Relaxed surfaces of BaIrO2 (Cmcm)

Miller indices refer to the conventional cell with roughly a = 5.7 Å, b = 9.6 Å, c = 5.2 Å. A slab's termination, or an adsorbate's site, needn't be the most stable one. Unless it was free, the lattice is the bulk crystal's, which may come from another functional.

A (110) slab (8 Ba, 8 Ir and 16 O atoms), relaxed in r2SCAN with the first 16 atoms held:
32
Lattice="5.1649 0 0 0 10.9958 0 0 0 24.048" pbc="T T F"
O 1.291 0.48 6.779
O 1.291 5.977 6.779
Ba 1.291 3.289 6.881
Ba 1.291 8.787 6.881
O 3.874 4.452 7.637
O 3.874 9.95 7.637
Ir 2.585 0.375 8.321
Ir 5.163 0.375 8.321
Ir 2.585 5.873 8.321
Ir 5.163 5.873 8.321
O 1.291 1.801 9.007
O 1.291 7.299 9.007
O 3.874 0.318 9.904
O 3.874 5.815 9.904
Ba 3.874 3.086 10.031
Ba 3.874 8.584 10.031
Ba 1.291 0.585 11.434
Ba 1.291 6.083 11.434
O 1.291 3.371 11.628
O 1.291 8.869 11.628
O 3.874 1.877 12.522
O 3.874 7.375 12.522
Ir 0.002 3.305 13.206
Ir 2.58 3.305 13.206
Ir 0.002 8.803 13.206
Ir 2.58 8.803 13.206
O 1.291 4.725 13.881
O 1.291 10.223 13.881
Ba 3.874 0.39 14.636
Ba 3.874 5.888 14.636
O 3.874 3.196 14.745
O 3.874 8.694 14.745

A (110) slab with H2O added as an adsorbate (16 Ba, 2 H, 16 Ir and 33 O atoms, net moment 0.1 μB), relaxed in r2SCAN with the first 32 atoms held:
67
Lattice="10.3299 0 0 0 10.9958 0 0 0 24.048" pbc="T T F"
O 1.291 0.48 6.779
O 6.456 0.48 6.779
O 1.291 5.977 6.779
O 6.456 5.977 6.779
Ba 1.291 3.289 6.881
Ba 6.456 3.289 6.881
Ba 1.291 8.787 6.881
Ba 6.456 8.787 6.881
O 3.874 4.452 7.637
O 9.039 4.452 7.637
O 3.874 9.95 7.637
O 9.039 9.95 7.637
Ir 2.585 0.375 8.321
Ir 5.163 0.375 8.321
Ir 7.75 0.375 8.321
Ir 10.328 0.375 8.321
Ir 2.585 5.873 8.321
Ir 5.163 5.873 8.321
Ir 7.75 5.873 8.321
Ir 10.328 5.873 8.321
O 1.291 1.801 9.007
O 6.456 1.801 9.007
O 1.291 7.299 9.007
O 6.456 7.299 9.007
O 3.874 0.318 9.904
O 9.039 0.318 9.904
O 3.874 5.815 9.904
O 9.039 5.815 9.904
Ba 3.874 3.086 10.031
Ba 9.039 3.086 10.031
Ba 3.874 8.584 10.031
Ba 9.039 8.584 10.031
Ba 1.338 0.578 11.438
Ba 6.509 0.579 11.422
Ba 1.354 6.069 11.437
Ba 6.524 6.083 11.437
O 6.707 3.371 11.631
O 1.518 8.843 11.634
O 6.681 8.872 11.631
O 1.544 3.352 11.656
O 4.119 7.362 12.533
O 9.246 7.374 12.535
O 4.143 1.871 12.55
O 9.296 1.878 12.553
Ir 0.249 3.307 13.232
Ir 2.831 3.281 13.229
Ir 5.417 3.316 13.211
Ir 7.991 3.309 13.208
Ir 0.214 8.795 13.2
Ir 2.809 8.778 13.202
Ir 5.39 8.796 13.21
Ir 7.959 8.803 13.214
O 1.523 10.209 13.825
O 1.552 4.722 13.887
O 6.709 4.74 13.87
O 6.668 10.232 13.888
Ba 4.208 0.414 14.716
Ba 9.049 0.435 14.719
Ba 4.01 5.884 14.656
Ba 9.175 5.896 14.657
O 4.098 8.688 14.739
O 9.258 8.707 14.738
O 4.139 3.198 14.755
O 9.271 3.214 14.755
H 1.48 0.182 14.998
H 1.455 1.748 15.217
O 1.457 0.908 15.716

A (110) slab with H2O added as an adsorbate (16 Ba, 2 H, 16 Ir and 33 O atoms, net moment 0.1 μB), relaxed in r2SCAN with the first 32 atoms held:
67
Lattice="10.3299 0 0 0 10.9958 0 0 0 24.048" pbc="T T F"
O 1.291 0.48 6.779
O 6.456 0.48 6.779
O 1.291 5.977 6.779
O 6.456 5.977 6.779
Ba 1.291 3.289 6.881
Ba 6.456 3.289 6.881
Ba 1.291 8.787 6.881
Ba 6.456 8.787 6.881
O 3.874 4.452 7.637
O 9.039 4.452 7.637
O 3.874 9.95 7.637
O 9.039 9.95 7.637
Ir 2.585 0.375 8.321
Ir 5.163 0.375 8.321
Ir 7.75 0.375 8.321
Ir 10.328 0.375 8.321
Ir 2.585 5.873 8.321
Ir 5.163 5.873 8.321
Ir 7.75 5.873 8.321
Ir 10.328 5.873 8.321
O 1.291 1.801 9.007
O 6.456 1.801 9.007
O 1.291 7.299 9.007
O 6.456 7.299 9.007
O 3.874 0.318 9.904
O 9.039 0.318 9.904
O 3.874 5.815 9.904
O 9.039 5.815 9.904
Ba 3.874 3.086 10.031
Ba 9.039 3.086 10.031
Ba 3.874 8.584 10.031
Ba 9.039 8.584 10.031
Ba 1.235 0.579 11.426
Ba 6.386 0.58 11.449
Ba 1.252 6.072 11.42
Ba 6.419 6.081 11.464
O 1.054 3.361 11.619
O 6.214 3.368 11.643
O 1.046 8.866 11.618
O 6.193 8.863 11.676
O 3.621 1.845 12.523
O 8.779 1.893 12.528
O 8.76 7.401 12.549
O 3.599 7.351 12.55
Ir 2.345 3.282 13.195
Ir 4.926 3.267 13.211
Ir 7.503 3.325 13.222
Ir 10.097 3.303 13.192
Ir 2.314 8.781 13.221
Ir 4.899 8.772 13.237
Ir 7.484 8.828 13.245
Ir 10.069 8.841 13.166
O 1.071 4.718 13.855
O 6.18 4.701 13.881
O 1.043 10.245 13.859
O 6.162 10.212 13.908
Ba 8.902 0.431 14.648
Ba 3.697 0.368 14.657
O 3.626 3.153 14.739
O 8.808 3.221 14.739
Ba 3.699 5.846 14.674
Ba 9.066 5.908 14.7
O 3.591 8.655 14.769
O 8.819 8.747 14.767
H 1.285 8.042 15.565
H 10.152 8.261 15.831
O 0.585 7.74 16.171

A (110) slab (16 Ba, 16 Ir and 32 O atoms), relaxed in r2SCAN with the first 32 atoms held:
64
Lattice="10.3299 0 0 0 10.9958 0 0 0 24.048" pbc="T T F"
O 1.291 0.48 6.779
O 6.456 0.48 6.779
O 1.291 5.977 6.779
O 6.456 5.977 6.779
Ba 1.291 3.289 6.881
Ba 6.456 3.289 6.881
Ba 1.291 8.787 6.881
Ba 6.456 8.787 6.881
O 3.874 4.452 7.637
O 9.039 4.452 7.637
O 3.874 9.95 7.637
O 9.039 9.95 7.637
Ir 2.585 0.375 8.321
Ir 5.163 0.375 8.321
Ir 7.75 0.375 8.321
Ir 10.328 0.375 8.321
Ir 2.585 5.873 8.321
Ir 5.163 5.873 8.321
Ir 7.75 5.873 8.321
Ir 10.328 5.873 8.321
O 1.291 1.801 9.007
O 6.456 1.801 9.007
O 1.291 7.299 9.007
O 6.456 7.299 9.007
O 3.874 0.318 9.904
O 9.039 0.318 9.904
O 3.874 5.815 9.904
O 9.039 5.815 9.904
Ba 3.874 3.086 10.031
Ba 9.039 3.086 10.031
Ba 3.874 8.584 10.031
Ba 9.039 8.584 10.031
Ba 1.348 0.577 11.433
Ba 6.514 0.576 11.432
Ba 1.351 6.076 11.435
Ba 6.518 6.074 11.432
O 1.531 3.366 11.638
O 6.695 3.364 11.638
O 1.525 8.865 11.638
O 6.692 8.862 11.639
O 4.121 1.87 12.529
O 9.29 1.871 12.529
O 4.117 7.369 12.527
O 9.28 7.37 12.53
Ir 0.237 3.306 13.213
Ir 2.816 3.289 13.212
Ir 5.402 3.301 13.213
Ir 7.981 3.288 13.212
Ir 0.232 8.801 13.213
Ir 2.81 8.786 13.211
Ir 5.397 8.799 13.212
Ir 7.975 8.788 13.214
O 1.535 4.717 13.881
O 6.698 4.715 13.882
O 1.529 10.211 13.881
O 6.691 10.216 13.882
Ba 4.023 0.379 14.639
Ba 9.178 0.382 14.638
Ba 4.024 5.876 14.638
Ba 9.179 5.877 14.639
O 4.11 3.18 14.748
O 9.277 3.183 14.749
O 4.104 8.677 14.747
O 9.273 8.68 14.749

A (110) slab with NH3 added as an adsorbate (16 Ba, 3 H, 16 Ir, 1 N and 32 O atoms, net moment 0.1 μB), relaxed in r2SCAN with the first 32 atoms held:
68
Lattice="10.3299 0 0 0 10.9958 0 0 0 24.048" pbc="T T F"
O 1.291 0.48 6.779
O 6.456 0.48 6.779
O 1.291 5.977 6.779
O 6.456 5.977 6.779
Ba 1.291 3.289 6.881
Ba 6.456 3.289 6.881
Ba 1.291 8.787 6.881
Ba 6.456 8.787 6.881
O 3.874 4.452 7.637
O 9.039 4.452 7.637
O 3.874 9.95 7.637
O 9.039 9.95 7.637
Ir 2.585 0.375 8.321
Ir 5.163 0.375 8.321
Ir 7.75 0.375 8.321
Ir 10.328 0.375 8.321
Ir 2.585 5.873 8.321
Ir 5.163 5.873 8.321
Ir 7.75 5.873 8.321
Ir 10.328 5.873 8.321
O 1.291 1.801 9.007
O 6.456 1.801 9.007
O 1.291 7.299 9.007
O 6.456 7.299 9.007
O 3.874 0.318 9.904
O 9.039 0.318 9.904
O 3.874 5.815 9.904
O 9.039 5.815 9.904
Ba 3.874 3.086 10.031
Ba 9.039 3.086 10.031
Ba 3.874 8.584 10.031
Ba 9.039 8.584 10.031
Ba 1.236 0.578 11.423
Ba 6.383 0.581 11.447
Ba 1.25 6.072 11.411
Ba 6.418 6.082 11.471
O 1.055 3.359 11.613
O 6.221 3.37 11.646
O 1.038 8.868 11.619
O 6.195 8.863 11.678
O 3.628 1.842 12.513
O 8.781 1.898 12.529
O 3.606 7.356 12.539
O 8.769 7.399 12.557
Ir 2.349 3.277 13.186
Ir 4.929 3.266 13.21
Ir 7.507 3.33 13.228
Ir 10.101 3.307 13.19
Ir 2.324 8.794 13.202
Ir 4.906 8.771 13.242
Ir 7.491 8.826 13.246
Ir 10.079 8.831 13.189
O 1.082 4.72 13.849
O 6.177 4.697 13.884
O 1.051 10.241 13.866
O 6.172 10.212 13.912
Ba 3.703 0.369 14.638
Ba 8.899 0.43 14.633
O 3.626 3.148 14.736
O 8.816 3.229 14.741
Ba 3.655 5.845 14.656
Ba 9.114 5.926 14.707
O 3.584 8.655 14.77
O 8.813 8.739 14.767
H 1.59 8.064 15.801
H 0.017 8.262 16.032
N 0.802 7.671 16.32
H 0.974 7.853 17.303
